Relaxed point defects in SrBaCdTe3 (Pnma)

Each is one defect in a periodic cell, named by the atoms that it adds and removes. Nearby atoms may have rearranged, and its site needn't be the most stable one. Unless it was free, the lattice is the bulk crystal's, which may come from another functional.

Te in place of one Sr atom (Ba12Cd12Sr11Te37, charge -2), loosely relaxed in r2SCAN+rVV10:
72
Lattice="9.7355 0 0 0 13.8982 0 0 0 19.1101" pbc="T T T"
Ba 7.352 1.157 0.685
Ba 7.334 5.758 0.658
Ba 7.331 10.462 0.659
Te 1.011 1.142 1.514
Te 1.003 5.766 1.507
Te 1.003 10.416 1.502
Te 5.019 3.471 1.931
Te 5.04 8.1 1.918
Te 5.016 12.737 1.932
Cd 3.578 1.156 2.616
Cd 3.58 5.788 2.596
Cd 3.58 10.416 2.589
Te 7.786 1.154 4.231
Sr 0.633 3.465 4.181
Te 7.782 5.781 4.215
Sr 0.614 8.102 4.158
Te 7.783 10.431 4.217
Sr 0.637 12.736 4.183
Te 2.924 1.159 5.348
Te 2.93 5.806 5.323
Te 2.932 10.403 5.317
Sr 5.508 3.47 5.434
Sr 5.538 8.104 5.449
Sr 5.505 12.733 5.434
Cd 8.49 1.152 6.956
Cd 8.447 5.747 6.955
Cd 8.444 10.467 6.96
Te 0.107 8.105 7.62
Te 0.187 3.46 7.66
Te 0.191 12.749 7.667
Te 5.928 1.138 8.045
Te 5.911 5.755 8.085
Te 5.91 10.444 8.094
Ba 2.471 5.831 8.826
Ba 2.472 10.379 8.824
Ba 2.59 1.167 8.948
Ba 7.206 8.099 10.297
Ba 7.194 3.363 10.373
Ba 7.199 12.833 10.399
Te 3.829 3.633 10.941
Te 3.81 12.591 10.925
Te 3.786 8.104 11.032
Te 0.016 1.17 11.34
Te 9.596 5.763 11.358
Te 9.603 10.437 11.37
Cd 1.192 8.091 12.144
Cd 1.394 3.457 12.219
Cd 1.375 12.772 12.207
Te 6.323 1.076 13.553
Sr 4.07 5.82 13.633
Sr 3.98 10.382 13.605
Te 6.795 4.077 13.73
Te 6.724 12.033 13.727
Te 6.751 8.115 13.809
Sr 9.282 1.205 14.921
Te 1.871 3.641 14.943
Te 1.908 8.097 14.895
Te 1.855 12.623 14.934
Sr 9.132 5.883 15.051
Sr 9.153 10.343 15.057
Cd 5.982 3.364 16.327
Cd 5.973 12.812 16.342
Cd 6.045 8.109 16.502
Te 4.687 5.772 17.308
Te 4.664 10.425 17.326
Te 4.677 1.148 17.457
Te 8.577 3.454 17.571
Te 8.568 12.771 17.556
Te 8.651 8.113 17.661
Ba 2.291 3.459 18.395
Ba 2.349 8.088 18.437
Ba 2.28 12.734 18.389

Te in place of one Sr atom (Ba12Cd12Sr11Te37, charge -4), loosely relaxed in r2SCAN+rVV10:
72
Lattice="9.7355 0 0 0 13.8982 0 0 0 19.1101" pbc="T T T"
Ba 7.344 5.778 0.621
Ba 7.34 10.452 0.614
Ba 7.333 1.161 0.78
Te 1.007 5.831 1.458
Te 1.008 10.37 1.452
Te 1.027 1.148 1.588
Te 5.075 8.111 1.898
Te 4.992 3.49 1.952
Te 4.995 12.725 1.956
Cd 3.575 5.832 2.544
Cd 3.57 10.386 2.546
Cd 3.59 1.158 2.707
Sr 0.582 8.111 4.081
Sr 0.645 3.47 4.185
Te 7.785 5.742 4.16
Te 7.783 10.491 4.157
Sr 0.642 12.752 4.191
Te 7.758 1.164 4.264
Te 2.917 5.854 5.262
Te 2.911 10.378 5.264
Te 2.919 1.166 5.433
Sr 5.601 8.113 5.448
Sr 5.461 3.483 5.454
Sr 5.46 12.742 5.458
Cd 8.369 5.601 6.943
Cd 8.368 10.601 6.94
Cd 8.483 1.161 6.992
Te 9.618 8.101 7.41
Te 0.253 3.412 7.629
Te 0.241 12.802 7.636
Te 5.839 5.728 8.02
Te 5.839 10.482 8.017
Te 5.94 1.166 8.075
Ba 2.24 6 8.694
Ba 2.218 10.212 8.693
Ba 2.744 1.171 9.333
Ba 7.182 8.105 10.253
Ba 7.147 3.371 10.514
Ba 7.163 12.848 10.503
Te 3.782 4.15 10.748
Te 3.784 12.073 10.72
Te 3.751 8.122 10.948
Te 9.527 5.754 11.32
Te 9.536 10.46 11.327
Te 0.027 1.165 11.578
Cd 1.143 8.102 11.986
Cd 2.337 2.705 12.632
Cd 2.316 13.49 12.609
Te 4.642 1.143 12.912
Sr 4.175 10.479 13.643
Sr 4.173 5.732 13.663
Te 6.644 8.098 13.749
Te 7.005 3.774 13.918
Te 7.005 12.429 13.907
Sr 9.125 5.972 14.774
Te 1.995 8.108 14.763
Sr 9.124 10.238 14.775
Sr 9.068 1.155 14.925
Te 1.718 3.718 15.085
Te 1.719 12.487 15.078
Cd 6.025 3.357 16.44
Cd 6.027 12.857 16.427
Cd 6.045 8.108 16.467
Te 4.696 5.771 17.318
Te 4.691 10.445 17.309
Te 4.672 1.155 17.511
Te 8.658 8.118 17.553
Te 8.591 3.411 17.734
Te 8.595 12.812 17.726
Ba 2.319 8.101 18.279
Ba 2.29 3.453 18.439
Ba 2.288 12.749 18.427

Te in place of one Sr atom (Ba12Cd12Sr11Te37, charge +1, atomic moments summing to 0.6 μB), relaxed in r2SCAN+rVV10:
72
Lattice="9.7355 0 0 0 13.8982 0 0 0 19.1101" pbc="T T T"
Ba 7.513 1.15 0.663
Ba 7.423 5.767 0.676
Ba 7.425 10.431 0.674
Te 1.094 1.143 1.521
Te 1.066 5.77 1.512
Te 1.069 10.416 1.513
Te 5.087 8.101 1.845
Te 5.101 3.453 1.853
Te 5.102 12.747 1.852
Cd 3.671 1.15 2.639
Cd 3.659 5.778 2.589
Cd 3.662 10.423 2.592
Te 7.814 1.163 4.206
Sr 0.658 3.475 4.186
Te 7.814 5.788 4.207
Sr 0.655 8.105 4.163
Te 7.812 10.429 4.206
Sr 0.658 12.737 4.186
Te 2.938 1.162 5.336
Te 2.954 5.798 5.298
Te 2.957 10.422 5.301
Sr 5.527 3.473 5.395
Sr 5.541 8.105 5.38
Sr 5.528 12.741 5.397
Cd 8.493 1.161 6.926
Cd 8.462 5.773 6.93
Cd 8.459 10.448 6.929
Te 0.171 3.475 7.698
Te 0.116 8.112 7.698
Te 0.173 12.744 7.696
Te 5.913 1.15 8.014
Te 5.901 5.791 8.041
Te 5.901 10.407 8.048
Ba 2.489 5.844 8.8
Ba 2.491 10.387 8.802
Ba 2.542 1.166 8.91
Ba 7.196 3.445 10.205
Ba 7.204 8.095 10.227
Ba 7.2 12.753 10.204
Te 3.811 3.624 10.935
Te 3.815 12.614 10.941
Te 3.771 8.117 11.055
Te 9.558 1.15 11.464
Te 9.49 5.727 11.604
Te 9.488 10.468 11.595
Cd 1.338 3.426 12.148
Cd 1.331 12.766 12.149
Cd 1.207 8.101 12.154
Sr 4.174 10.415 13.649
Sr 4.155 5.787 13.653
Te 6.532 3.284 13.772
Te 6.731 8.082 13.785
Te 6.552 12.924 13.769
Te 4.224 1.145 14.026
Sr 9.078 1.147 14.9
Te 2.149 3.208 14.881
Te 1.892 8.121 14.91
Te 2.158 12.965 14.873
Sr 9.018 5.893 14.978
Sr 8.993 10.304 14.974
Cd 6.172 3.486 16.545
Cd 6.108 8.091 16.536
Cd 6.177 12.715 16.546
Te 4.686 5.773 17.211
Te 4.701 10.421 17.205
Te 4.812 1.148 17.395
Te 8.811 3.508 17.466
Te 8.816 12.695 17.467
Te 8.695 8.099 17.612
Ba 2.414 3.46 18.498
Ba 2.376 8.099 18.467
Ba 2.417 12.725 18.49

Te in place of one Sr atom (Ba12Cd12Sr11Te37, charge -1, atomic moments summing to 0.6 μB), relaxed in r2SCAN+rVV10:
72
Lattice="9.7355 0 0 0 13.8982 0 0 0 19.1101" pbc="T T T"
Ba 7.332 1.157 0.655
Ba 7.34 5.77 0.684
Ba 7.336 10.452 0.673
Te 1.004 1.146 1.495
Te 1.007 5.775 1.499
Te 1.006 10.419 1.492
Te 5.01 3.468 1.911
Te 5.027 8.106 1.909
Te 5.007 12.742 1.91
Cd 3.562 1.156 2.622
Cd 3.575 5.79 2.602
Cd 3.571 10.421 2.6
Te 7.76 1.16 4.206
Sr 0.609 3.47 4.171
Te 7.771 5.786 4.218
Sr 0.603 8.107 4.155
Te 7.769 10.436 4.213
Sr 0.607 12.743 4.168
Te 2.887 1.16 5.347
Te 2.9 5.802 5.321
Te 2.896 10.421 5.32
Sr 5.48 3.478 5.408
Sr 5.503 8.106 5.417
Sr 5.479 12.733 5.406
Cd 8.445 1.155 6.925
Cd 8.429 10.448 6.948
Cd 8.431 5.76 6.953
Te 0.103 8.106 7.635
Te 0.128 3.451 7.703
Te 0.132 12.755 7.698
Te 5.874 1.145 8.03
Te 5.873 5.781 8.058
Te 5.874 10.404 8.06
Ba 2.454 5.816 8.84
Ba 2.453 10.397 8.843
Ba 2.525 1.159 8.931
Ba 7.136 3.437 10.267
Ba 7.197 8.092 10.28
Ba 7.139 12.753 10.26
Te 3.765 3.565 10.977
Te 3.781 8.107 11.031
Te 3.762 12.65 10.973
Te 9.577 5.766 11.362
Te 9.58 10.43 11.373
Te 9.555 1.155 11.533
Cd 1.19 8.093 12.145
Cd 1.316 3.467 12.263
Cd 1.312 12.742 12.255
Te 6.637 1.1 13.467
Sr 4.073 5.824 13.613
Sr 4.026 10.366 13.611
Te 6.823 4.086 13.708
Te 6.79 12.051 13.689
Te 6.775 8.103 13.8
Te 1.936 8.092 14.888
Te 1.926 3.648 14.966
Te 1.909 12.578 14.96
Sr 9.174 5.883 15.072
Sr 9.186 10.322 15.082
Sr 9.467 1.18 15.172
Cd 6.044 12.759 16.343
Cd 6.052 3.443 16.357
Cd 6.093 8.103 16.495
Te 4.717 1.153 17.284
Te 4.706 5.786 17.29
Te 4.692 10.416 17.28
Te 8.625 3.477 17.596
Te 8.616 12.749 17.579
Te 8.677 8.108 17.67
Ba 2.36 3.468 18.437
Ba 2.366 8.094 18.442
Ba 2.354 12.732 18.429

Te in place of one Sr atom (Ba12Cd12Sr11Te37, charge -3, atomic moments summing to 0.6 μB), loosely relaxed in r2SCAN+rVV10:
72
Lattice="9.7355 0 0 0 13.8982 0 0 0 19.1101" pbc="T T T"
Ba 7.347 5.78 0.645
Ba 7.348 10.446 0.64
Ba 7.357 1.17 0.739
Te 1.007 5.816 1.478
Te 1.01 10.387 1.478
Te 1.036 1.161 1.588
Te 5.059 8.111 1.898
Te 5.005 3.489 1.953
Te 5.012 12.736 1.957
Cd 3.577 5.822 2.566
Cd 3.579 10.402 2.567
Cd 3.601 1.162 2.711
Sr 0.584 8.116 4.105
Te 7.758 1.176 4.237
Sr 0.637 3.48 4.19
Te 7.779 5.762 4.182
Te 7.776 10.484 4.183
Sr 0.634 12.757 4.191
Te 2.912 5.846 5.285
Te 2.908 10.393 5.284
Te 2.909 1.174 5.433
Sr 5.57 8.118 5.446
Sr 5.468 3.491 5.452
Sr 5.465 12.747 5.45
Cd 8.505 1.178 6.941
Cd 8.378 5.645 6.95
Cd 8.37 10.601 6.95
Te 9.652 8.128 7.47
Te 0.234 3.434 7.668
Te 0.223 12.814 7.668
Te 5.962 1.162 8.043
Te 5.845 5.762 8.043
Te 5.842 10.474 8.048
Ba 2.263 5.997 8.722
Ba 2.259 10.273 8.725
Ba 2.753 1.187 9.234
Ba 7.212 8.115 10.291
Ba 7.194 3.416 10.412
Ba 7.214 12.813 10.422
Te 3.847 4.19 10.828
Te 3.862 12.067 10.859
Te 3.765 8.142 10.979
Te 9.563 5.745 11.368
Te 9.575 10.482 11.38
Te 0.007 1.175 11.522
Cd 1.161 8.106 12.031
Te 4.584 1.08 12.294
Cd 2.178 2.78 12.51
Cd 2.065 13.37 12.508
Sr 4.17 5.763 13.732
Sr 4.179 10.419 13.747
Te 6.68 8.074 13.787
Te 6.89 3.618 13.863
Te 6.946 12.502 13.876
Sr 9.081 5.839 14.808
Te 1.939 8.071 14.813
Sr 9.106 10.3 14.83
Sr 9.049 1.135 14.951
Te 1.781 3.602 15.058
Te 1.788 12.551 15.072
Cd 6.035 12.838 16.443
Cd 6.027 3.37 16.46
Cd 6.064 8.106 16.508
Te 4.688 5.77 17.313
Te 4.689 10.439 17.317
Te 4.684 1.15 17.503
Te 8.66 8.108 17.587
Te 8.613 3.455 17.686
Te 8.616 12.785 17.7
Ba 2.315 8.1 18.327
Ba 2.306 3.451 18.45
Ba 2.304 12.755 18.46

Te in place of one Cd atom (Ba12Cd11Sr12Te37, charge +2), relaxed in r2SCAN+rVV10:
72
Lattice="9.7355 0 0 0 13.8982 0 0 0 19.1101" pbc="T T T"
Ba 7.234 1.166 0.637
Ba 7.46 5.859 0.618
Ba 7.451 10.365 0.614
Te 1.084 1.136 1.437
Te 1.045 5.765 1.497
Te 1.034 10.42 1.494
Te 5.049 3.656 1.916
Te 5.083 8.107 1.879
Te 5.03 12.56 1.898
Te 3.633 1.159 2.576
Cd 3.546 5.933 2.676
Cd 3.539 10.277 2.669
Te 7.765 1.158 4.147
Sr 0.523 3.594 4.167
Te 7.758 5.826 4.217
Sr 0.62 8.106 4.206
Te 7.755 10.383 4.219
Sr 0.523 12.614 4.161
Te 2.795 1.156 5.246
Te 2.905 5.766 5.373
Sr 5.482 8.105 5.445
Te 2.907 10.449 5.368
Sr 5.565 3.551 5.47
Sr 5.564 12.656 5.468
Cd 8.421 1.155 6.902
Cd 8.486 5.797 6.952
Cd 8.484 10.417 6.953
Te 0.183 3.437 7.62
Te 0.191 12.774 7.609
Te 0.178 8.108 7.678
Te 5.834 1.151 7.988
Te 5.917 5.779 8.056
Te 5.916 10.425 8.059
Ba 2.511 5.795 8.914
Ba 2.514 10.426 8.911
Ba 2.478 1.161 9.04
Ba 7.218 3.457 10.23
Ba 7.223 8.103 10.236
Ba 7.22 12.748 10.229
Te 3.849 3.494 11.096
Te 3.841 8.114 11.059
Te 3.851 12.73 11.097
Te 9.566 5.788 11.405
Te 9.567 10.423 11.403
Te 9.555 1.155 11.455
Cd 1.256 3.486 12.161
Cd 1.271 8.105 12.165
Cd 1.257 12.724 12.161
Sr 4.24 1.157 13.723
Sr 4.25 5.799 13.722
Sr 4.25 10.412 13.721
Te 6.833 3.458 13.797
Te 6.827 8.101 13.757
Te 6.831 12.744 13.799
Te 1.939 3.471 14.876
Sr 9.113 5.797 14.9
Te 1.971 8.103 14.883
Sr 9.114 10.411 14.895
Te 1.938 12.732 14.875
Sr 9.108 1.158 14.955
Cd 6.141 3.461 16.493
Cd 6.165 8.097 16.462
Cd 6.149 12.751 16.497
Te 4.68 1.155 17.292
Te 4.756 5.792 17.27
Te 4.765 10.411 17.258
Te 8.755 8.115 17.546
Te 8.702 3.426 17.663
Te 8.709 12.807 17.675
Ba 2.359 3.544 18.315
Ba 2.366 12.644 18.311
Ba 2.389 8.099 18.424

Te in place of one Cd atom (Ba12Cd11Sr12Te37, charge +1, atomic moments summing to 0.6 μB), relaxed in r2SCAN+rVV10:
72
Lattice="9.7355 0 0 0 13.8982 0 0 0 19.1101" pbc="T T T"
Ba 7.481 5.904 0.621
Ba 7.16 1.199 0.67
Ba 7.396 10.46 0.657
Te 0.866 0.946 1.291
Te 1.07 5.707 1.511
Te 1.04 10.355 1.495
Te 5.137 3.688 1.877
Te 5.078 8.139 1.876
Te 5.022 12.704 1.897
Cd 3.603 5.916 2.649
Cd 3.609 10.418 2.611
Te 3.189 1.627 2.723
Sr 0.565 12.575 4.127
Te 7.833 1.146 4.191
Sr 0.555 3.537 4.242
Te 7.786 5.801 4.222
Sr 0.659 8.074 4.176
Te 7.788 10.347 4.222
Te 2.917 10.374 5.339
Sr 5.546 12.667 5.343
Te 2.78 0.959 5.413
Sr 5.589 3.509 5.449
Te 2.934 5.709 5.358
Sr 5.49 8.094 5.416
Cd 8.442 1.147 6.937
Cd 8.485 10.416 6.948
Cd 8.48 5.813 6.956
Te 0.147 3.464 7.688
Te 0.192 8.111 7.678
Te 0.182 12.752 7.654
Te 5.837 1.146 7.993
Te 5.913 10.427 8.039
Te 5.909 5.787 8.055
Ba 2.51 5.803 8.905
Ba 2.529 10.437 8.888
Ba 2.466 1.179 9.036
Ba 7.212 3.458 10.224
Ba 7.224 8.11 10.222
Ba 7.221 12.742 10.22
Te 3.84 3.504 11.093
Te 3.841 8.122 11.055
Te 3.855 12.739 11.094
Te 9.564 5.79 11.41
Te 9.573 10.423 11.404
Te 9.554 1.15 11.462
Cd 1.249 3.484 12.162
Cd 1.271 8.104 12.162
Cd 1.265 12.724 12.171
Sr 4.246 1.149 13.725
Sr 4.255 5.796 13.717
Te 6.841 8.088 13.746
Sr 4.257 10.41 13.722
Te 6.834 3.459 13.769
Te 6.845 12.734 13.8
Te 1.949 3.472 14.874
Sr 9.114 5.791 14.921
Te 1.972 8.092 14.88
Sr 9.125 10.411 14.904
Te 1.942 12.722 14.886
Sr 9.113 1.164 14.973
Cd 6.145 3.454 16.475
Cd 6.193 8.056 16.462
Cd 6.195 12.742 16.52
Te 4.675 1.146 17.21
Te 4.74 5.772 17.244
Te 4.791 10.378 17.202
Te 8.691 3.479 17.633
Te 8.76 8.179 17.565
Te 8.75 12.85 17.684
Ba 2.34 3.473 18.339
Ba 2.401 8.067 18.436
Ba 2.463 12.596 18.367

Ba in place of one Te atom (Ba13Cd12Sr12Te35, charge +2), loosely relaxed in r2SCAN+rVV10:
72
Lattice="9.7355 0 0 0 13.8982 0 0 0 19.1101" pbc="T T T"
Ba 6.423 1.159 0.366
Ba 7.387 5.809 0.763
Ba 7.376 10.406 0.761
Ba 0.046 1.073 1.221
Te 1.022 10.728 1.539
Te 1.035 5.578 1.554
Te 4.995 8.113 1.933
Cd 3.191 1.167 2.043
Te 5.027 3.579 2.036
Te 5.028 12.64 2.028
Cd 3.556 5.843 2.714
Cd 3.539 10.379 2.7
Te 8.044 1.16 4.075
Te 7.821 5.813 4.302
Sr 0.623 8.099 4.295
Te 7.825 10.4 4.303
Sr 0.713 3.683 4.539
Sr 0.71 12.528 4.563
Te 2.881 1.157 5.009
Sr 5.489 3.487 5.384
Te 2.973 10.325 5.439
Sr 5.488 12.724 5.374
Te 2.977 5.887 5.451
Sr 5.57 8.106 5.503
Cd 8.541 1.163 6.889
Cd 8.458 5.81 7.038
Cd 8.455 10.407 7.041
Te 0.176 8.109 7.742
Te 0.153 3.48 7.811
Te 0.145 12.741 7.819
Te 5.931 1.148 7.894
Te 5.9 5.76 8.107
Te 5.897 10.44 8.106
Ba 2.569 1.163 8.762
Ba 2.53 5.824 8.953
Ba 2.526 10.4 8.953
Ba 7.234 8.102 10.244
Ba 7.225 3.453 10.25
Ba 7.22 12.753 10.251
Te 3.85 3.454 11.04
Te 3.849 12.774 11.038
Te 3.867 8.112 11.122
Te 9.594 1.159 11.413
Te 9.592 5.804 11.435
Te 9.588 10.41 11.439
Cd 1.271 3.48 12.144
Cd 1.269 12.734 12.138
Cd 1.296 8.108 12.217
Sr 4.209 1.161 13.519
Sr 4.266 5.788 13.722
Sr 4.266 10.417 13.719
Te 6.891 3.494 13.794
Te 6.865 8.097 13.763
Te 6.884 12.708 13.786
Sr 9.133 1.153 14.914
Te 1.896 3.5 14.885
Sr 9.161 5.845 14.887
Te 2.01 8.1 14.947
Sr 9.157 10.369 14.895
Te 1.905 12.708 14.875
Cd 6.255 3.488 16.478
Cd 6.292 8.103 16.477
Cd 6.232 12.733 16.465
Te 4.569 1.171 16.8
Te 4.831 5.82 17.241
Te 4.83 10.39 17.234
Te 8.796 8.116 17.683
Te 8.724 12.893 17.812
Te 8.736 3.289 17.862
Ba 2.562 3.569 18.339
Ba 2.581 12.66 18.304
Ba 2.392 8.118 18.551

Ba in place of one Te atom (Ba13Cd12Sr12Te35, charge +4), loosely relaxed in r2SCAN+rVV10:
72
Lattice="9.7355 0 0 0 13.8982 0 0 0 19.1101" pbc="T T T"
Ba 7.307 5.907 0.623
Ba 7.303 10.305 0.627
Ba 7.636 1.153 0.725
Cd 4.06 1.16 1.356
Te 1.045 5.869 1.432
Te 1.043 10.341 1.424
Te 1.364 1.16 1.939
Te 5.316 3.487 2.109
Te 4.855 8.096 2.123
Te 5.301 12.721 2.1
Cd 3.565 10.552 2.637
Cd 3.564 5.638 2.653
Sr 0.239 3.824 3.806
Sr 0.264 12.386 3.814
Sr 0.77 8.114 4.003
Te 8.022 1.152 4.237
Te 7.793 6.103 4.208
Te 7.799 10.125 4.209
Te 2.927 4.997 5.347
Te 2.94 11.156 5.34
Ba 2.459 1.169 5.389
Sr 5.972 3.681 5.412
Sr 5.963 12.53 5.405
Sr 5.452 8.123 5.502
Cd 8.622 5.89 6.942
Cd 8.629 10.325 6.945
Cd 8.124 1.147 7.077
Te 0.541 8.104 7.409
Te 0.114 3.323 7.502
Te 0.142 12.885 7.484
Te 5.324 1.152 7.63
Te 6.027 5.817 8.023
Te 6.039 10.403 8.03
Ba 2.569 5.708 8.894
Ba 2.578 10.503 8.893
Ba 2.236 1.163 9.418
Ba 7.137 3.469 10.287
Ba 7.197 8.106 10.318
Ba 7.14 12.751 10.293
Te 3.819 8.11 10.993
Te 3.808 3.493 11.175
Te 3.809 12.726 11.177
Te 9.555 5.771 11.313
Te 9.557 10.445 11.309
Te 9.41 1.159 11.618
Cd 1.254 8.107 12.108
Cd 1.185 3.51 12.26
Cd 1.185 12.706 12.264
Sr 4.216 1.156 13.792
Sr 4.221 5.806 13.77
Te 6.788 8.105 13.779
Sr 4.219 10.401 13.77
Te 6.781 3.449 13.869
Te 6.778 12.754 13.872
Te 1.911 8.102 14.825
Te 1.934 3.463 14.932
Sr 9.078 5.801 14.933
Sr 9.079 10.408 14.934
Te 1.935 12.736 14.938
Sr 9.071 1.155 15.068
Cd 6.124 8.106 16.486
Cd 6.11 3.48 16.579
Cd 6.109 12.731 16.583
Te 4.687 5.794 17.291
Te 4.683 10.417 17.29
Te 4.691 1.158 17.492
Te 8.71 8.107 17.549
Te 8.688 3.503 17.676
Te 8.69 12.71 17.676
Ba 2.364 8.104 18.322
Ba 2.278 3.54 18.38
Ba 2.282 12.671 18.384

Ba in place of one Te atom (Ba13Cd12Sr12Te35, charge -2), relaxed in r2SCAN+rVV10:
72
Lattice="9.7355 0 0 0 13.8982 0 0 0 19.1101" pbc="T T T"
Ba 7.387 5.887 0.58
Ba 7.396 10.465 0.662
Ba 7.435 1.195 0.752
Te 1.068 5.87 1.371
Te 1.053 10.467 1.431
Te 1.091 1.176 1.537
Te 4.969 8.186 1.733
Te 5.08 3.523 1.856
Te 5.067 12.816 1.921
Cd 3.603 5.838 2.564
Cd 3.588 10.497 2.581
Cd 3.641 1.239 2.7
Sr 0.531 3.665 3.997
Te 7.764 6.056 3.968
Sr 0.613 8.179 4.115
Te 7.844 10.595 4.167
Sr 0.695 12.844 4.232
Te 7.858 1.292 4.34
Te 2.767 5.801 5.225
Sr 5.512 8.243 5.162
Sr 5.627 3.727 5.324
Te 2.935 10.54 5.294
Te 2.995 1.36 5.424
Sr 5.581 12.83 5.437
Cd 8.512 5.137 6.778
Cd 8.562 10.32 6.903
Cd 8.741 1.339 7.02
Te 0.1 7.922 7.544
Te 0.217 12.64 7.646
Te 5.598 6.22 7.702
Te 5.898 10.329 7.887
Te 6.145 1.112 8.218
Ba 2.829 0.81 8.931
Ba 2.293 5.551 8.869
Ba 2.481 10.205 8.896
Te 0.222 2.766 9.05
Ba 6.814 4.152 9.732
Ba 7.256 12.288 10.115
Ba 7.398 8.069 10.178
Te 3.875 7.86 11.021
Te 3.84 3.312 11.181
Te 3.874 12.507 11.183
Ba 7.952 1.429 11.513
Te 0.009 10.309 11.462
Te 9.525 5.572 11.554
Cd 0.899 13.332 11.893
Cd 1.241 7.888 12.069
Cd 1.133 2.657 12.272
Sr 4.214 5.739 13.69
Te 6.814 8.144 13.716
Sr 4.129 10.344 13.661
Te 6.997 12.877 13.727
Sr 4.104 1.098 13.774
Te 6.839 3.515 13.856
Te 1.96 8.066 14.845
Sr 9.187 10.427 14.814
Sr 9.174 5.777 14.92
Te 1.948 12.691 14.861
Te 2.079 3.572 15.057
Sr 9.396 1.234 15.198
Cd 6.188 8.147 16.427
Cd 6.219 12.804 16.429
Cd 6.18 3.476 16.566
Te 4.78 5.839 17.228
Te 4.779 10.488 17.163
Te 4.773 1.16 17.29
Te 8.743 8.204 17.552
Te 8.752 3.494 17.68
Te 8.733 12.794 17.654
Ba 2.391 8.167 18.323
Ba 2.401 12.763 18.379
Ba 2.454 3.507 18.469

Ba in place of one Te atom (Ba13Cd12Sr12Te35, charge -4), relaxed in r2SCAN+rVV10:
72
Lattice="9.7355 0 0 0 13.8982 0 0 0 19.1101" pbc="T T T"
Ba 7.389 1.124 0.668
Ba 7.407 5.837 0.684
Ba 7.389 10.4 0.684
Te 1.063 5.852 1.421
Te 1.028 10.409 1.42
Te 1.11 1.116 1.483
Te 5.076 3.498 1.834
Te 4.968 8.1 1.806
Te 5.028 12.69 1.803
Cd 3.703 1.156 2.605
Cd 3.557 10.422 2.581
Cd 3.585 5.749 2.666
Te 7.714 1.087 4.038
Sr 0.497 3.441 3.982
Te 7.786 5.89 4.113
Sr 0.611 8.071 4.197
Te 7.852 10.459 4.17
Sr 0.618 12.853 4.249
Sr 5.531 8.162 5.231
Te 3.051 1.23 5.304
Te 2.715 5.632 5.3
Te 2.914 10.463 5.283
Sr 5.622 12.796 5.348
Sr 5.718 3.52 5.403
Cd 9.11 2.096 6.781
Cd 8.639 10.433 6.93
Cd 8.657 5.111 7.012
Te 0.112 7.999 7.565
Te 0.193 12.826 7.582
Te 5.552 6.15 7.759
Te 5.898 10.351 7.851
Te 6.276 1.268 8.02
Ba 2.889 0.935 8.789
Ba 2.437 10.325 8.866
Ba 2.204 5.545 8.979
Te 0.229 2.73 9.497
Ba 6.841 4.171 9.834
Ba 7.332 12.446 9.904
Ba 7.391 8.107 10.132
Te 3.847 7.964 11.029
Te 3.88 12.637 11.132
Te 3.848 3.306 11.262
Te 9.686 10.417 11.46
Ba 7.815 1.418 11.615
Te 9.52 5.735 11.635
Cd 0.844 13.402 11.786
Cd 1.211 8.035 12.096
Cd 1.105 2.521 12.355
Sr 4.156 10.419 13.605
Sr 4.187 5.792 13.693
Te 6.798 8.194 13.729
Sr 4.028 1.136 13.806
Te 6.931 12.854 13.754
Te 6.865 3.619 13.901
Sr 9.177 10.463 14.828
Sr 9.205 5.835 14.941
Te 1.987 8.156 14.875
Te 1.954 12.69 14.889
Te 2.065 3.664 15.132
Sr 9.418 1.252 15.22
Cd 6.186 8.131 16.434
Cd 6.179 12.778 16.453
Cd 6.174 3.475 16.592
Te 4.764 10.445 17.186
Te 4.731 1.154 17.262
Te 4.796 5.839 17.282
Te 8.739 8.146 17.573
Te 8.724 12.706 17.621
Te 8.748 3.487 17.706
Ba 2.388 8.124 18.351
Ba 2.393 12.71 18.382
Ba 2.445 3.507 18.51

Ba in place of one Te atom (Ba13Cd12Sr12Te35, charge +3, atomic moments summing to 0.4 μB), relaxed in r2SCAN+rVV10:
72
Lattice="9.7355 0 0 0 13.8982 0 0 0 19.1101" pbc="T T T"
Ba 6.584 1.162 0.439
Ba 7.393 10.41 0.728
Ba 7.416 5.824 0.762
Ba 0.268 0.678 1.326
Te 1.027 10.995 1.483
Te 1.048 5.764 1.574
Te 4.992 8.162 1.938
Te 4.971 3.586 1.989
Te 4.979 12.655 1.962
Cd 3.492 1.183 2.32
Cd 3.561 5.904 2.746
Cd 3.468 10.389 2.705
Te 8.045 1.117 3.979
Te 7.742 5.766 4.29
Te 7.796 10.32 4.287
Sr 0.584 8.016 4.364
Sr 0.629 3.696 4.469
Sr 0.631 12.41 4.641
Te 2.74 1.103 5.008
Sr 5.458 3.489 5.404
Te 2.944 10.265 5.434
Sr 5.478 12.65 5.375
Te 2.95 5.81 5.466
Sr 5.53 8.068 5.524
Cd 8.495 1.143 6.832
Cd 8.423 5.786 7.033
Cd 8.425 10.376 7.045
Te 0.123 3.448 7.744
Te 0.147 8.08 7.749
Te 5.879 1.135 7.83
Te 0.097 12.738 7.831
Te 5.872 5.744 8.105
Te 5.864 10.43 8.083
Ba 2.527 1.168 8.841
Ba 2.508 5.795 8.972
Ba 2.5 10.389 8.958
Ba 7.217 3.447 10.244
Ba 7.203 8.093 10.243
Ba 7.19 12.76 10.235
Te 3.843 12.769 11.025
Te 3.86 3.451 11.079
Te 3.845 8.102 11.117
Te 9.582 1.177 11.405
Te 9.585 5.799 11.423
Te 9.551 10.409 11.427
Cd 1.246 12.733 12.06
Cd 1.272 3.488 12.169
Cd 1.277 8.12 12.217
Sr 4.221 1.171 13.57
Sr 4.272 5.799 13.744
Sr 4.274 10.425 13.678
Te 6.865 8.12 13.755
Te 6.867 12.748 13.76
Te 6.904 3.513 13.852
Sr 9.19 5.887 14.839
Te 1.921 12.729 14.787
Sr 9.156 1.166 14.883
Te 1.895 3.521 14.91
Te 2.022 8.14 14.945
Sr 9.146 10.405 14.886
Cd 6.223 12.805 16.435
Cd 6.322 8.108 16.461
Cd 6.39 3.529 16.559
Te 4.62 1.259 16.911
Te 4.885 10.412 17.201
Te 4.881 5.841 17.261
Te 8.814 8.117 17.692
Te 8.733 12.881 17.744
Te 8.832 3.201 18.032
Ba 2.657 12.637 18.061
Ba 2.551 3.708 18.335
Ba 2.416 8.202 18.518
